Relaxed structures: YSiO

One point defect at a time was put into YSiO: O vacancy; Si vacancy; N interstitial. The perfect cell has 24 atoms. Its lattice was held, and the atoms relaxed.

A neutral O vacancy in YSiO (R-3m), 24-atom cell, relaxed in r2SCAN:
{"group": "R3m", "cell": {"a": 7.566, "c": 25.012}, "sites": [["O", "3a", 0, 0, 0.1307], ["O", "9b", 0.0019, 0.501, 0.8682], ["O", "9b", 0.1698, 0.3396, 0.4663], ["Si", "3a", 0, 0, 0.3526], ["Si", "3a", 0, 0, 0.6481], ["Si", "9b", 0.0018, 0.5009, 0.6464], ["Si", "9b", 0.1673, 0.3345, 0.6854], ["Y", "3a", 0, 0, 0.224], ["Y", "3a", 0, 0, 0.7733], ["Y", "9b", 0.0004, 0.5002, 0.7764], ["Y", "9b", 0.0106, 0.5053, 0.2248]]}

A neutral O vacancy in YSiO (R-3m), 24-atom cell, relaxed in PBEsol:
{"group": "R3m", "cell": {"a": 7.52, "c": 24.728}, "sites": [["O", "3a", 0, 0, 0.1303], ["O", "9b", 0.0023, 0.5012, 0.8684], ["O", "9b", 0.1704, 0.3408, 0.4664], ["Si", "3a", 0, 0, 0.3531], ["Si", "3a", 0, 0, 0.6478], ["Si", "9b", 0.0022, 0.5011, 0.6456], ["Si", "9b", 0.1676, 0.3351, 0.6859], ["Y", "3a", 0, 0, 0.2243], ["Y", "3a", 0, 0, 0.7728], ["Y", "9b", 0.0003, 0.5001, 0.7762], ["Y", "9b", 0.012, 0.506, 0.2251]]}

A neutral Si vacancy in YSiO (R-3m), 24-atom cell, spin-polarized, relaxed in r2SCAN:
{"group": "R3m", "cell": {"a": 7.566, "c": 25.012}, "sites": [["O", "3a", 0, 0, 0.3674], ["O", "3a", 0, 0, 0.6328], ["O", "9b", 0.0009, 0.5004, 0.6317], ["O", "9b", 0.1698, 0.3397, 0.7041], ["Si", "3a", 0, 0, 0.8515], ["Si", "9b", 0.0044, 0.5022, 0.1481], ["Si", "9b", 0.0193, 0.5096, 0.8499], ["Y", "3a", 0, 0, 0.2743], ["Y", "3a", 0, 0, 0.7252], ["Y", "9b", 0.1673, 0.3347, 0.6093], ["Y", "9b", 0.1705, 0.341, 0.0577]]}

A neutral Si vacancy in YSiO (R-3m), 24-atom cell, spin-polarized, relaxed in PBEsol:
{"group": "R3m", "cell": {"a": 7.52, "c": 24.728}, "sites": [["O", "3a", 0, 0, 0.3678], ["O", "3a", 0, 0, 0.6317], ["O", "9b", 0.0015, 0.5008, 0.6317], ["O", "9b", 0.1692, 0.3383, 0.7042], ["Si", "3a", 0, 0, 0.8519], ["Si", "9b", 0.0059, 0.503, 0.1479], ["Si", "9b", 0.0279, 0.514, 0.8498], ["Y", "3a", 0, 0, 0.2753], ["Y", "3a", 0, 0, 0.7253], ["Y", "9b", 0.1674, 0.3348, 0.6089], ["Y", "9b", 0.1701, 0.3402, 0.058]]}

A neutral N interstitial in YSiO (R-3m), 24-atom cell, relaxed in r2SCAN:
25
Lattice="-7.5659 0 0 -3.7829 6.5522 0 3.7829 2.1841 -8.3374" pbc="T T T"
Si -3.407 4.151 -8.216
Si -1.907 7.653 -7.794
Si 0.266 4.458 -7.744
Si -5.62 7.369 -7.744
Y -5.702 3.278 -5.564
Y -3.798 6.575 -5.564
Y -1.941 3.305 -5.522
Y -7.594 6.568 -5.532
O -0.045 2.21 -5.061
O -3.811 2.208 -5.018
O -5.68 5.463 -5.036
O -1.926 5.472 -5.018
O -5.726 3.355 -3.33
O -3.877 6.557 -3.33
O -2.015 3.347 -3.222
O -7.638 6.594 -3.247
Y -0.06 2.218 -2.778
Y -5.743 5.5 -2.732
Y -3.915 2.227 -2.65
Y -1.995 5.553 -2.65
N -6.122 1.35 -1.345
Si -1.776 1.079 -0.461
Si -7.497 4.275 -0.461
Si -3.822 4.391 -0.447
Si -5.115 0.769 -0.081

A neutral N interstitial in YSiO (R-3m), 24-atom cell, relaxed in PBEsol:
25
Lattice="-7.5199 0 0 -3.76 6.5124 0 3.76 2.1708 -8.2426" pbc="T T T"
Si -3.334 4.095 -8.122
Si -1.927 7.625 -7.689
Si 0.26 4.475 -7.626
Si -5.625 7.306 -7.626
Y -5.669 3.263 -5.502
Y -1.92 3.28 -5.469
Y -7.563 6.537 -5.466
Y -3.781 6.534 -5.502
O -3.792 2.206 -4.961
O -0.041 2.194 -5.011
O -5.65 5.433 -4.984
O -1.927 5.437 -4.961
O -5.702 3.341 -3.282
O -3.865 6.524 -3.282
O -1.999 3.325 -3.18
O -7.595 6.556 -3.217
Y -0.055 2.203 -2.74
Y -5.719 5.473 -2.694
Y -3.895 2.216 -2.617
Y -1.986 5.521 -2.617
N -6.044 1.319 -1.343
Si -1.768 1.095 -0.459
Si -7.472 4.24 -0.459
Si -3.837 4.386 -0.469
Si -4.974 0.701 -0.13
